Relaxed structures: In3NbO4

In In3NbO4, every In atom was replaced by Li, Ag or Cs. Each began in the structure of In3NbO4, and the atoms and the lattice relaxed within its symmetry.

In3NbO4 (Imm2), relaxed in PBEsol (our DFT code):
{"group": "Imm2", "cell": {"a": 6.215, "b": 7.806, "c": 6.103}, "sites": [["In", "2a", 0, 0, 0.9817], ["In", "4d", 0, 0.2291, 0.4628], ["Nb", "2b", 0, 0.5, 0.9255], ["O", "4c", 0.2151, 0, 0.3081], ["O", "4d", 0, 0.3112, 0.1023]]}

In3NbO4 (Imm2), relaxed in WC (SIESTA):
{"group": "Imm2", "cell": {"a": 6.167, "b": 7.92, "c": 6.221}, "sites": [["In", "2a", 0, 0, 0.9798], ["In", "4d", 0, 0.2302, 0.4655], ["Nb", "2b", 0, 0.5, 0.932], ["O", "4c", 0.2209, 0, 0.3019], ["O", "4d", 0, 0.3105, 0.1036]]}

Li3NbO4 (Imm2), unstable to distortion according to a learned potential, relaxed in r2SCAN (our DFT code):
{"group": "Imm2", "cell": {"a": 5.782, "b": 6.855, "c": 7.61}, "sites": [["Li", "2a", 0, 0, 0.1145], ["Li", "4d", 0, 0.1941, 0.3433], ["Nb", "2b", 0, 0.5, 0.9703], ["O", "4c", 0.2341, 0, 0.3341], ["O", "4d", 0, 0.2779, 0.1071]]}

Li3NbO4 (Imm2), unstable to distortion according to a learned potential, relaxed in WC (SIESTA):
{"group": "Imm2", "cell": {"a": 5.8, "b": 6.989, "c": 7.431}, "sites": [["Li", "2a", 0, 0, 0.1077], ["Li", "4d", 0, 0.197, 0.3539], ["Nb", "2b", 0, 0.5, 0.9681], ["O", "4c", 0.2337, 0, 0.328], ["O", "4d", 0, 0.2802, 0.1071]]}

Ag3NbO4 (Imm2), unstable to distortion according to a learned potential, relaxed in r2SCAN (our DFT code) (doubtful: it relaxed to a cell whose proportions differ from the given one's by over 8%):
{"group": "Imm2", "cell": {"a": 7.133, "b": 7.387, "c": 5.131}, "sites": [["Ag", "2a", 0, 0, 0.0099], ["Ag", "4d", 0, 0.1996, 0.5296], ["Nb", "2b", 0, 0.5, 0.9315], ["O", "4c", 0.2004, 0.5, 0.712], ["O", "4d", 0, 0.2804, 0.1145]]}

Cs3NbO4 (Imm2), unstable to distortion according to a learned potential, relaxed in WC (SIESTA):
{"group": "Imm2", "cell": {"a": 6.477, "b": 8.973, "c": 6.919}, "sites": [["Cs", "2a", 0, 0, 0.983], ["Cs", "4d", 0, 0.2362, 0.48], ["Nb", "2b", 0, 0.5, 0.9439], ["O", "4c", 0.2354, 0.5, 0.7901], ["O", "4d", 0, 0.3273, 0.0934]]}

Ag3NbO4 (Imm2), held on the lattice of In3NbO4, relaxed in PBEsol (our DFT code):
{"group": "Imm2", "cell": {"a": 6.215, "b": 7.805, "c": 6.103}, "sites": [["Ag", "2a", 0, 0, 0.9951], ["Ag", "4d", 0, 0.1851, 0.4577], ["Nb", "2b", 0, 0.5, 0.9558], ["O", "4c", 0.2411, 0.5, 0.7771], ["O", "4d", 0, 0.2978, 0.1167]]}

Ag3NbO4 (Imm2), held on the lattice of In3NbO4, relaxed in r2SCAN (our DFT code):
{"group": "Imm2", "cell": {"a": 6.259, "b": 7.835, "c": 6.158}, "sites": [["Ag", "2a", 0, 0, 0.9983], ["Ag", "4d", 0, 0.1935, 0.4576], ["Nb", "2b", 0, 0.5, 0.9532], ["O", "4c", 0.2422, 0.5, 0.7803], ["O", "4d", 0, 0.2992, 0.1133]]}

Ag3NbO4 (Imm2), held on the lattice of In3NbO4, relaxed in WC (SIESTA):
{"group": "Imm2", "cell": {"a": 6.168, "b": 7.92, "c": 6.218}, "sites": [["Ag", "2a", 0, 0, 0.9972], ["Ag", "4d", 0, 0.1897, 0.4559], ["Nb", "2b", 0, 0.5, 0.9565], ["O", "4c", 0.2438, 0.5, 0.7792], ["O", "4d", 0, 0.2995, 0.115]]}
